Trigonal MnHfF6 from first principles

The starting structure is a guess, made by putting other elements into a structure that a learned potential had relaxed, and scaling its cell.

Method
The geometry is from r2SCAN (our DFT code, 500 eV cutoff) under symmetry constraints. Single-point runs followed with the hybrid HISS (our DFT code). Values from PBEsol (our DFT code) follow a separate relaxation.

Computing times, on virtual CPUs of a shared AMD EPYC server
Method | k-points | One run
r2SCAN (our DFT code) | 5×5×5 | 48 s on 1 CPU
r2SCAN (VASP) | 5×5×5 | not given
PBEsol (our DFT code) | 5×5×5 | 28 s on 1 CPU
r2SCAN (our DFT code, second run) | 5×5×5 | 30 s on 1 CPU
HSE06 (our DFT code) | 5×5×5 | 74 s on 4 CPUs
HISS (our DFT code) | 3×3×3 | 58 s on 1 CPU
PBEsol+DMFT (w2dynamics) | 8×8×8 | not given
One run is the wall time to compute the 8-atom cell from scratch, at fixed geometry with those k-points, plus any analysis of its bands, orbitals and charges, which differs between methods. DMFT's k-points and times are for primitive cells, which can have fewer atoms, and one run covers its bands and all the iterations of its loop.

The formation energy's elemental references include antiferromagnetic fcc Mn. HISS is a doubly range-separated hybrid on PBE, with exact exchange only at middle range. Bulk MnHfF6 was computed with parallel spins. At its relaxed geometry under PBEsol, the lower of two antiparallel starts ends within 15 meV per magnetic atom, so the true order is left open.

Structure
The crystal is trigonal (R-3). Its primitive cell in POSCAR format:
MnHfF6
1.0
2.7924 1.6122 4.759
-2.7924 1.6122 4.759
0 -3.2244 4.759
F Mn Hf
6 1 1
Direct
0.1759 0.337 0.7439
0.8241 0.663 0.2561
0.337 0.7439 0.1759
0.663 0.2561 0.8241
0.7439 0.1759 0.337
0.2561 0.8241 0.663
0 0 0
0.5 0.5 0.5

Hf has 6 F at 2.00 Å; Mn has 6 F at 2.10 Å.

Properties
Property | r2SCAN | HISS | PBEsol
Band gap (eV) | 4.05 | 6.94 | 2.64
Formation energy (eV/atom) | −3.638 | n/a | −3.208
Spin moment per atom (μB) | 0.62 | 0.62 | 0.62
Volume per atom (Å³) | 16.07 | n/a | 17.11
Bulk modulus (GPa) | n/a | n/a | 14

In r2SCAN the valence edge is mainly Mn d. Dynamical mean-field theory (PBEsol+DMFT in w2dynamics; U = 6.8 eV and J = 0.76 eV on Mn d; a static U of 12 eV on F p) describes the paramagnet at 600 K. Such results depend on U and J, and a gap is typically 0.6 eV off. The paramagnet is an insulator, whose states are 87% Mn d just below the gap and 0% just above. It has a gap of about 5.8 eV and unscreened d moments of up to 4.9 μB.

Stability
At 0 K, PBEsol finds no imaginary vibration at the zone centre, though the machine-learned potential CHGNet 0.3.0 finds it unstable, with imaginary vibration in a supercell of 64 atoms (down to 49i cm⁻¹). The hybrid HSE06 in our DFT code relaxes the crystal into a higher symmetry, or very nearly so.